Relaxed structures: In0.3125Ga0.6875As0.3125Sb0.6875/Al0.4375Ga0.5625As0.125Sb0.875 on InAs(001)

Each layer is strained to the substrate's lattice, and an alloy is one quasirandom cell.

A superlattice of the two layers (Al12As9Ga29In7Sb39), relaxed in r2SCAN:
96
Lattice="8.6069 0 0 0 8.6069 0 0 0 36.5264" pbc="T T T"
Ga 0.015 4.335 0.64
Ga 4.296 4.307 0.661
Ga 4.333 8.577 0.785
In 8.581 8.573 0.759
Sb 6.46 4.379 2.121
Sb 2.153 4.301 2.191
As 6.366 8.499 2.214
Sb 2.237 0.012 2.413
In 6.444 2.077 3.7
Ga 6.419 6.499 3.679
Ga 2.174 6.375 3.798
Ga 2.167 2.245 3.854
Sb 8.575 6.372 5.22
Sb 4.325 6.365 5.299
Sb 0.041 2.256 5.396
Sb 4.268 2.27 5.419
In 0.041 8.55 6.91
Ga 4.401 4.359 7.007
Ga 8.522 4.385 6.964
In 4.25 8.583 6.961
As 6.467 4.429 8.393
Sb 2.151 4.344 8.481
Sb 6.471 8.503 8.585
Sb 2.12 8.596 8.714
In 6.525 2.308 9.956
Ga 6.447 6.316 10.029
Ga 2.065 2.222 10.09
Ga 2.16 6.405 10.14
As 8.586 6.327 11.384
As 0.047 2.269 11.499
As 4.323 6.409 11.458
Sb 4.251 2.164 11.571
Ga 0.028 4.342 12.846
Ga 4.278 4.426 12.931
Ga 4.382 8.452 12.937
In 8.523 8.557 12.86
Sb 6.474 4.394 14.346
Sb 2.133 4.346 14.444
As 6.373 8.471 14.417
Sb 2.222 8.567 14.464
In 6.427 2.071 15.884
Ga 2.176 2.162 15.934
Ga 6.447 6.492 15.925
Ga 2.131 6.449 16.006
Sb 0.083 2.154 17.52
Sb 4.296 6.438 17.493
Sb 8.588 6.459 17.501
Sb 4.217 2.174 17.573
Al 0.02 8.604 19.038
Al 4.277 8.587 19.039
Ga 0.08 4.314 19.06
Ga 4.216 4.331 19.095
As 2.14 4.322 20.521
Sb 6.46 4.306 20.535
Sb 2.146 8.585 20.595
Sb 6.455 8.599 20.552
Al 2.152 2.277 21.967
Al 2.137 6.326 22.01
Al 6.454 2.157 22.075
Ga 6.471 6.441 22.079
Sb 0.026 2.182 23.565
Sb 4.278 2.173 23.567
Sb 0.009 6.427 23.616
Sb 4.298 6.434 23.563
Al 0.014 0.027 25.118
Ga 4.308 4.307 25.104
Ga 4.293 8.603 25.086
Ga 8.601 4.281 25.151
Sb 2.173 4.285 26.638
Sb 6.433 4.284 26.647
Sb 2.177 0.017 26.65
Sb 6.433 0.02 26.658
Ga 2.161 6.445 28.119
Al 2.269 2.158 28.224
Ga 6.361 2.177 28.23
Ga 6.452 6.432 28.154
Sb 0.011 2.177 29.662
As 4.299 2.179 29.66
Sb 0.024 6.426 29.663
Sb 4.287 6.442 29.656
Al 4.308 0.116 31.05
Ga 4.231 4.219 31.126
Al 0 0.003 31.155
Ga 0.102 4.295 31.24
Sb 2.186 0.025 32.628
Sb 6.428 0.006 32.646
As 2.207 4.267 32.623
Sb 6.426 4.285 32.63
Al 2.204 6.345 34.016
Al 2.184 2.248 34.104
Ga 6.407 6.437 34.149
Al 6.436 2.153 34.191
Sb 0.032 6.387 35.547
Sb 0.023 2.219 35.64
Sb 4.294 2.122 35.737
Sb 4.271 6.46 35.69
